Relaxed surfaces of Ga2GeO5 (Pnnm)

Miller indices refer to the conventional cell with roughly a = 8.1 Å, b = 8.3 Å, c = 5.9 Å. A slab's termination, or an adsorbate's site, needn't be the most stable one. Unless it was free, the lattice is the bulk crystal's, which may come from another functional.

A (001) slab (16 Ga, 8 Ge and 40 O atoms), relaxed in r2SCAN+rVV10:
64
Lattice="8.0847 0 0 0 8.2615 0 0 0 25.5376" pbc="T T F"
O 6.586 1.022 6.889
O 1.499 7.239 6.889
Ga 0 0 7.262
O 7.16 3.389 8.248
O 0.925 4.872 8.248
Ge 6.009 1.988 8.255
Ge 2.076 6.274 8.255
O 4.486 2.77 8.409
O 3.599 5.491 8.409
O 0.764 1.176 8.528
O 7.321 7.086 8.528
Ga 0.875 2.996 8.652
Ga 7.21 5.266 8.652
Ga 4.042 4.131 9.703
O 6.355 1.103 9.782
O 1.73 7.159 9.782
Ga 0 0 9.955
O 2.096 3.189 9.99
O 5.989 5.072 9.99
O 3.227 0.796 11.211
Ga 5.116 1.176 11.214
O 4.578 2.991 11.24
O 3.506 5.271 11.24
Ga 2.969 7.085 11.214
O 4.857 7.466 11.211
O 0.571 1.161 11.391
Ge 2.084 2.082 11.366
Ge 6.001 6.18 11.366
O 7.514 7.1 11.391
O 6.243 1.05 12.743
Ga 4.042 4.131 12.656
O 1.842 7.211 12.743
O 2.201 3.08 12.794
O 5.884 5.181 12.794
Ga 0 0 12.882
O 4.613 2.97 14.147
O 3.472 5.292 14.147
Ge 6.127 2.049 14.172
Ge 1.958 6.212 14.172
O 0.536 1.14 14.298
Ga 1.073 2.955 14.324
O 7.27 3.335 14.326
O 0.815 4.926 14.326
Ga 7.012 5.307 14.324
O 7.549 7.122 14.298
O 6.138 0.942 15.547
O 1.946 7.32 15.547
Ga 4.042 4.131 15.583
Ga 0 0 15.835
O 2.312 3.028 15.756
O 5.772 5.233 15.756
Ga 4.917 1.135 16.885
Ga 3.168 7.127 16.885
O 4.806 2.955 17.009
O 3.278 5.307 17.009
O 0.444 1.36 17.129
O 7.641 6.901 17.129
O 3.117 0.742 17.289
Ge 1.967 2.143 17.283
Ge 6.118 6.119 17.283
O 4.968 7.52 17.289
Ga 4.042 4.131 18.275
O 2.544 3.108 18.649
O 5.541 5.153 18.649

A (001) slab (24 Ga, 12 Ge and 60 O atoms), relaxed in r2SCAN+rVV10 with the first 38 atoms held:
96
Lattice="8.0847 0 0 0 8.2615 0 0 0 31.3723" pbc="T T F"
O 2.194 3.093 12.733
Ga 4.042 4.131 12.733
O 5.89 5.168 12.733
Ga 0 0 12.805
O 6.237 1.037 12.805
O 1.848 7.224 12.805
O 0.608 1.129 14.227
Ge 6.089 2.049 14.227
Ga 1.057 2.976 14.227
O 4.589 2.978 14.227
O 7.271 3.317 14.227
O 0.814 4.944 14.227
O 3.495 5.283 14.227
Ga 7.028 5.285 14.227
Ge 1.996 6.212 14.227
O 7.477 7.132 14.227
Ga 0 0 15.65
O 6.237 1.037 15.65
O 2.194 3.093 15.722
Ga 4.042 4.131 15.722
O 5.89 5.168 15.722
O 1.848 7.224 15.65
O 3.229 0.814 17.145
O 0.547 1.152 17.145
Ga 5.099 1.154 17.145
Ge 2.047 2.081 17.145
O 4.65 3.002 17.145
O 3.435 5.26 17.145
Ge 6.038 6.18 17.145
Ga 2.986 7.107 17.145
O 7.538 7.109 17.145
O 4.856 7.448 17.145
Ga 0 0 18.64
O 6.237 1.037 18.639
O 2.194 3.093 18.568
Ga 4.042 4.131 18.567
O 5.89 5.168 18.568
O 1.848 7.224 18.639
O 6.575 1.019 6.893
O 1.51 7.242 6.893
Ga 0 0 7.241
O 7.161 3.385 8.234
O 0.924 4.876 8.234
Ge 6.005 1.985 8.265
Ge 2.079 6.277 8.265
O 4.487 2.77 8.433
O 3.598 5.492 8.433
O 0.766 1.178 8.504
O 7.319 7.083 8.504
Ga 0.88 3 8.626
Ga 7.205 5.262 8.626
Ga 4.042 4.131 9.735
O 6.358 1.105 9.794
O 1.726 7.156 9.794
Ga 0 0 9.92
O 2.113 3.186 9.954
O 5.972 5.075 9.954
O 3.232 0.787 11.211
Ga 5.128 1.18 11.249
Ga 2.957 7.081 11.249
O 4.853 7.474 11.211
O 0.575 1.166 11.349
Ge 2.1 2.078 11.325
O 4.572 2.989 11.284
O 3.513 5.272 11.284
Ge 5.985 6.184 11.325
O 7.51 7.095 11.349
Ge 6.142 2.053 20.047
O 4.617 2.964 20.023
O 3.467 5.297 20.023
Ge 1.943 6.209 20.047
O 0.53 1.142 20.088
Ga 1.086 2.951 20.124
Ga 6.999 5.311 20.124
O 7.555 7.12 20.088
O 7.274 3.344 20.161
O 0.811 4.918 20.161
O 6.155 0.944 21.418
O 1.93 7.317 21.418
Ga 4.042 4.131 21.452
Ga 0 0 21.637
O 2.316 3.026 21.578
O 5.769 5.236 21.578
Ga 4.922 1.131 22.747
Ga 3.163 7.13 22.747
O 0.444 1.361 22.939
O 4.808 2.952 22.869
O 3.276 5.309 22.869
O 7.64 6.9 22.939
O 3.119 0.745 23.139
Ge 1.963 2.146 23.108
Ge 6.122 6.116 23.108
O 4.966 7.516 23.139
Ga 4.042 4.131 24.131
O 2.533 3.111 24.48
O 5.552 5.15 24.48
